Relaxed crystal structures

Y2Pt2In (Cmmm), no spin, relaxed in r2SCAN:
{"group": "Cmmm", "cell": {"a": 4.186, "b": 14.762, "c": 3.683}, "sites": [["Y", "4j", 0, 0.3621, 0.5], ["Pt", "4i", 0, 0.1867, 0], ["In", "2a", 0, 0, 0]]}

Y2Pt2In (C2/c), no spin, relaxed in r2SCAN:
{"group": "C2/c", "cell": {"a": 10.03, "b": 5.545, "c": 8.201, "beta": 105.89}, "sites": [["Y", "8f", 0.1499, 0.1601, 0.1502], ["Pt", "8f", 0.1346, 0.3619, 0.4998], ["In", "4e", 0, 0.6827, 0.25]]}

Ce2Pt2In (P4/mbm), relaxed in r2SCAN:
{"group": "P4/mbm", "cell": {"a": 7.861, "c": 3.816}, "sites": [["Ce", "4h", 0.1727, 0.6727, 0.5], ["Pt", "4g", 0.3687, 0.8687, 0], ["In", "2a", 0, 0, 0]]}
